Relaxed structures: Pnma IrGe(001) on F-43m BeSe(110)

6 cells of IrGe(001) on 6 of BeSe(110), with [010] along [001]; the film is strained by −1.7% and −3.2% in the plane and +2.7% along its normal. The learned potential PET-MAD placed the film on the substrate, for up to three pairs of terminations. DFT then relaxed up to 6 Å on each side of the interface, with the rest of the substrate held and the rest of the film rigid, and the same atoms of each slab alone.

The interface (60 Be, 48 Ge, 48 Ir and 60 Se atoms), relaxed in r2SCAN+rVV10:
216
Lattice="0 10.311 0 -10.9365 0 0 0 0 43.2" pbc="T T F"
Se -10.934 1.208 6.657
Se -7.289 1.208 6.657
Se -3.643 1.208 6.657
Se -10.934 6.363 6.657
Se -7.289 6.363 6.657
Se -3.643 6.363 6.657
Be -9.112 2.209 7.205
Be -5.466 2.209 7.205
Be -1.821 2.209 7.205
Be -9.112 7.365 7.205
Be -5.466 7.365 7.205
Be -1.821 7.365 7.205
Be -10.934 0.011 8.535
Be -7.288 0.011 8.535
Be -3.643 0.011 8.535
Be -10.934 5.167 8.535
Be -7.288 5.167 8.535
Be -3.643 5.167 8.535
Se -9.112 3.871 8.597
Se -5.467 3.871 8.597
Se -1.821 3.871 8.597
Se -9.112 9.027 8.597
Se -5.467 9.027 8.597
Se -1.821 9.027 8.597
Se -7.29 1.28 10.404
Se -3.645 1.28 10.404
Se 0.001 1.28 10.404
Be -9.112 2.573 10.426
Be -5.467 2.573 10.426
Be -1.821 2.573 10.426
Se -7.29 6.436 10.404
Se -3.645 6.436 10.404
Se 0.001 6.436 10.404
Be -9.112 7.729 10.426
Be -5.467 7.729 10.426
Be -1.821 7.729 10.426
Be -7.291 0 12.225
Be -3.646 0 12.225
Be 0 0 12.225
Se -9.114 3.867 12.225
Se -5.468 3.867 12.225
Se -1.823 3.867 12.225
Be -7.291 5.155 12.225
Be -3.646 5.155 12.225
Be 0 5.155 12.225
Se -9.114 9.022 12.225
Se -5.468 9.022 12.225
Se -1.823 9.022 12.225
Se -7.291 1.289 14.048
Se -3.646 1.289 14.048
Se 0 1.289 14.048
Be -9.114 2.578 14.048
Be -5.468 2.578 14.048
Be -1.823 2.578 14.048
Se -7.291 6.444 14.048
Se -3.646 6.444 14.048
Se 0 6.444 14.048
Be -9.114 7.733 14.048
Be -5.468 7.733 14.048
Be -1.823 7.733 14.048
Be -7.291 0 15.871
Be -3.646 0 15.871
Be 0 0 15.871
Se -9.114 3.867 15.871
Se -5.468 3.867 15.871
Se -1.823 3.867 15.871
Be -7.291 5.155 15.871
Be -3.646 5.155 15.871
Be 0 5.155 15.871
Se -9.114 9.022 15.871
Se -5.468 9.022 15.871
Se -1.823 9.022 15.871
Se -7.291 1.289 17.694
Se -3.646 1.289 17.694
Se 0 1.289 17.694
Be -9.114 2.578 17.694
Be -5.468 2.578 17.694
Be -1.823 2.578 17.694
Se -7.291 6.444 17.694
Se -3.646 6.444 17.694
Se 0 6.444 17.694
Be -9.114 7.733 17.694
Be -5.468 7.733 17.694
Be -1.823 7.733 17.694
Se -9.101 3.881 19.51
Se -5.46 3.866 19.539
Se -1.822 3.863 19.503
Be -10.914 5.15 19.51
Be -3.647 5.128 19.513
Se -9.09 9.04 19.517
Se -5.462 9.015 19.493
Se -1.816 9.029 19.452
Be -10.917 10.305 19.476
Be -7.273 10.307 19.468
Be -3.634 0.004 19.558
Be -7.305 5.19 19.591
Be -1.828 7.616 21.138
Se -10.915 1.346 21.239
Se -7.245 1.349 21.224
Be -5.521 7.568 21.191
Be -5.377 2.535 21.325
Be -9.079 2.598 21.312
Be -1.819 2.564 21.318
Se -3.668 6.408 21.34
Se -10.86 6.482 21.294
Be -9.057 7.746 21.333
Se -3.591 1.216 21.499
Se -7.341 6.373 21.49
Se -1.786 8.928 22.847
Be -7.252 0.024 22.919
Se -1.754 4.134 22.944
Se -5.471 8.948 22.902
Be -10.929 10.258 22.887
Be -10.738 5.258 23.165
Se -9.08 9.159 23.185
Se -9.19 3.616 23.292
Se -5.092 3.689 23.286
Be -3.589 5.302 23.35
Be -3.591 10.087 23.511
Be -8.569 5.623 24.037
Ge -6.489 0.963 24.791
Ge -0.666 0.954 24.819
Ge -0.962 7.887 24.911
Ge -5.97 7.871 25.043
Ge -6.627 4.222 25.117
Ge -1.03 4.258 25.252
Ir -10.302 6.109 25.475
Ir -10.087 9.411 25.595
Ir -4.706 2.537 25.748
Ir -10.059 2.707 25.727
Ir -4.797 5.836 25.677
Ir -4.635 9.852 25.676
Ir -7.566 6.285 25.962
Ir -2.091 6.231 26.247
Ir -7.372 9.487 26.319
Ir -1.935 9.694 26.28
Ir -1.881 2.311 26.364
Ir -7.439 2.411 26.415
Ge -3.45 4.249 27.007
Ge -3.704 7.901 26.956
Ge -9.161 0.83 27.121
Ge -8.987 4.456 27.054
Ge -9.135 7.774 27.117
Ge -3.666 0.965 27.296
Ge -5.828 6.036 27.936
Ge -0.16 2.639 28.049
Ge -0.347 6.083 27.973
Ge -0.278 9.473 28.025
Ge -5.693 2.632 28.086
Ge -5.793 9.512 28.123
Ir -1.956 4.327 28.916
Ir -7.426 4.357 28.931
Ir -7.441 7.728 28.926
Ir -2.007 7.775 28.9
Ir -7.414 0.923 28.957
Ir -1.918 0.906 28.992
Ir -4.711 7.708 29.346
Ir -10.171 4.425 29.422
Ir -4.696 4.412 29.428
Ir -10.179 7.737 29.427
Ir -10.147 0.872 29.452
Ir -4.674 0.893 29.529
Ge -8.482 2.619 30.336
Ge -3.014 2.619 30.336
Ge -8.482 6.056 30.336
Ge -3.014 6.056 30.336
Ge -8.482 9.493 30.336
Ge -3.014 9.493 30.336
Ge -6.386 0.914 31.257
Ge -0.918 0.914 31.257
Ge -6.386 4.351 31.257
Ge -0.918 4.351 31.257
Ge -6.386 7.788 31.257
Ge -0.918 7.788 31.257
Ir -10.156 2.63 32.155
Ir -4.688 2.63 32.155
Ir -10.156 6.067 32.155
Ir -4.688 6.067 32.155
Ir -10.156 9.504 32.155
Ir -4.688 9.504 32.155
Ir -7.43 2.631 32.664
Ir -1.962 2.631 32.664
Ir -7.43 6.069 32.664
Ir -1.962 6.069 32.664
Ir -7.43 9.505 32.664
Ir -1.962 9.505 32.664
Ge -9.093 0.911 33.571
Ge -3.625 0.911 33.571
Ge -9.093 4.348 33.571
Ge -3.625 4.348 33.571
Ge -9.093 7.785 33.571
Ge -3.625 7.785 33.571
Ge -5.773 2.629 34.456
Ge -0.305 2.629 34.456
Ge -5.773 6.066 34.456
Ge -0.305 6.066 34.456
Ge -5.773 9.503 34.456
Ge -0.305 9.503 34.456
Ir -7.4 0.909 35.37
Ir -1.931 0.909 35.37
Ir -7.4 4.346 35.37
Ir -1.931 4.346 35.37
Ir -7.4 7.783 35.37
Ir -1.931 7.783 35.37
Ir -10.179 0.911 35.825
Ir -4.71 0.911 35.825
Ir -10.179 4.348 35.825
Ir -4.71 4.348 35.825
Ir -10.179 7.785 35.825
Ir -4.71 7.785 35.825
Ge -8.559 2.628 36.592
Ge -3.091 2.628 36.592
Ge -8.559 6.065 36.592
Ge -3.091 6.065 36.592
Ge -8.559 9.502 36.592
Ge -3.091 9.502 36.592

The strained slab of Pnma IrGe(001) alone (48 Ge and 48 Ir atoms), relaxed in r2SCAN+rVV10:
96
Lattice="0 10.311 0 -10.9365 0 0 0 0 25.6" pbc="T T F"
Ge -6.196 0.852 6.921
Ge -0.727 0.931 6.922
Ge -0.51 4.274 7.092
Ge -5.978 7.82 7.093
Ge -6.525 4.295 7.416
Ge -1.057 7.799 7.414
Ir -10.048 2.472 7.981
Ir -4.689 2.632 7.958
Ir -4.665 5.879 7.955
Ir -10.134 6.215 7.954
Ir -10.157 9.46 7.958
Ir -4.581 9.622 7.98
Ir -1.973 5.757 8.324
Ir -7.441 6.337 8.324
Ir -7.437 2.291 8.388
Ir -1.936 2.595 8.354
Ir -7.405 9.499 8.353
Ir -1.969 9.803 8.387
Ge -8.963 4.359 9.148
Ge -3.494 7.735 9.147
Ge -9.064 0.767 9.408
Ge -3.595 1.015 9.408
Ge -3.567 4.241 9.383
Ge -9.036 7.853 9.383
Ge -5.775 2.61 10.235
Ge -0.218 2.615 10.176
Ge -0.268 6.034 10.166
Ge -5.736 6.058 10.166
Ge -5.687 9.477 10.176
Ge -0.308 9.482 10.235
Ir -7.35 0.859 11.147
Ir -1.881 0.921 11.147
Ir -7.399 4.35 11.076
Ir -1.896 4.319 11.148
Ir -1.931 7.74 11.077
Ir -7.364 7.771 11.148
Ir -10.099 0.889 11.649
Ir -4.631 0.892 11.649
Ir -10.113 4.345 11.579
Ir -4.667 4.346 11.623
Ir -10.135 7.748 11.623
Ir -4.644 7.749 11.579
Ge -8.439 2.607 12.521
Ge -2.971 2.607 12.521
Ge -8.439 6.044 12.521
Ge -2.971 6.044 12.521
Ge -8.439 9.481 12.521
Ge -2.971 9.481 12.521
Ge -6.343 0.902 13.442
Ge -0.875 0.902 13.442
Ge -6.343 4.339 13.442
Ge -0.875 4.339 13.442
Ge -6.343 7.776 13.442
Ge -0.875 7.776 13.442
Ir -10.113 2.618 14.34
Ir -4.645 2.618 14.34
Ir -10.113 6.055 14.34
Ir -4.645 6.055 14.34
Ir -10.113 9.492 14.34
Ir -4.645 9.492 14.34
Ir -7.387 2.62 14.849
Ir -1.919 2.62 14.849
Ir -7.387 6.057 14.849
Ir -1.919 6.057 14.849
Ir -7.387 9.494 14.849
Ir -1.919 9.494 14.849
Ge -9.05 0.899 15.756
Ge -3.582 0.899 15.756
Ge -9.05 4.336 15.756
Ge -3.582 4.336 15.756
Ge -9.05 7.773 15.756
Ge -3.582 7.773 15.756
Ge -5.73 2.617 16.641
Ge -0.262 2.617 16.641
Ge -5.73 6.054 16.641
Ge -0.262 6.054 16.641
Ge -5.73 9.491 16.641
Ge -0.262 9.491 16.641
Ir -7.357 0.898 17.555
Ir -1.888 0.898 17.555
Ir -7.357 4.335 17.555
Ir -1.888 4.335 17.555
Ir -7.357 7.772 17.555
Ir -1.888 7.772 17.555
Ir -10.136 0.899 18.01
Ir -4.667 0.899 18.01
Ir -10.136 4.336 18.01
Ir -4.667 4.336 18.01
Ir -10.136 7.773 18.01
Ir -4.667 7.773 18.01
Ge -8.516 2.616 18.777
Ge -3.048 2.616 18.777
Ge -8.516 6.053 18.777
Ge -3.048 6.053 18.777
Ge -8.516 9.49 18.777
Ge -3.048 9.49 18.777
